Relaxed surfaces of PbGeTeO6 (P312)

Miller indices refer to the conventional cell with roughly a = 5.1 Å, c = 5.4 Å. A slab's termination, or an adsorbate's site, needn't be the most stable one. Unless it was free, the lattice is the bulk crystal's, which may come from another functional.

A (0001) slab (8 Ge, 48 O, 8 Pb and 8 Te atoms), relaxed in r2SCAN+rVV10 with the first 22 atoms held:
72
Lattice="5.0923 0 0 0 8.8202 0 0 0 36.1579" pbc="T T F"
Te 2.546 1.47 15.362
Ge 0 2.94 15.362
Te 0 5.88 15.362
Ge 2.546 7.35 15.362
O 0.956 1.695 16.436
O 3.536 2.735 16.436
O 0.6 4.391 16.436
O 3.502 6.105 16.436
O 0.99 7.145 16.436
O 3.146 8.801 16.436
Pb 0 0 18.079
Pb 2.546 4.41 18.079
O 4.136 1.695 19.722
O 1.557 2.735 19.722
O 4.492 4.391 19.722
O 1.59 6.105 19.722
O 4.103 7.145 19.722
O 1.946 8.801 19.722
Te 2.546 1.47 20.796
Ge 0 2.94 20.796
Te 0 5.88 20.796
Ge 2.546 7.35 20.796
Pb 0.011 8.811 7.604
O 1.538 2.685 8.836
O 1.576 6.171 8.829
O 1.899 8.807 8.848
O 4.153 1.602 8.879
O 4.475 4.385 8.873
O 4.123 7.229 8.879
Te 2.517 1.502 9.95
Ge 0.021 2.975 9.907
Te 0.024 5.848 9.898
Ge 2.519 7.318 9.955
O 0.945 1.705 11.036
O 3.552 2.737 10.979
O 0.629 4.392 11.021
O 3.517 6.106 10.971
O 0.974 7.128 11.028
O 3.109 8.802 10.978
Pb 2.547 4.422 12.637
Pb 5.091 8.809 12.649
O 4.138 1.692 14.289
O 1.559 2.737 14.288
O 4.493 4.39 14.29
O 1.589 6.106 14.286
O 4.101 7.143 14.287
O 1.943 8.801 14.285
O 0.957 1.696 21.872
O 3.538 2.733 21.871
O 0.603 4.391 21.873
O 3.501 6.102 21.868
O 0.987 7.147 21.87
O 3.145 8.8 21.868
Pb 5.092 0.012 23.521
Pb 2.547 4.399 23.508
O 1.572 2.718 25.13
O 1.601 6.115 25.122
O 1.917 8.802 25.137
O 4.121 1.696 25.187
O 4.529 4.392 25.18
O 4.087 7.147 25.179
Ge 0.028 2.908 26.203
Te 0.029 5.912 26.208
Te 2.523 1.438 26.26
Ge 2.525 7.385 26.251
O 0.97 1.761 27.329
O 3.515 2.819 27.279
O 0.648 4.397 27.31
O 3.486 6.013 27.279
O 1.008 7.095 27.322
O 3.163 8.795 27.284
Pb 2.535 4.4 28.554
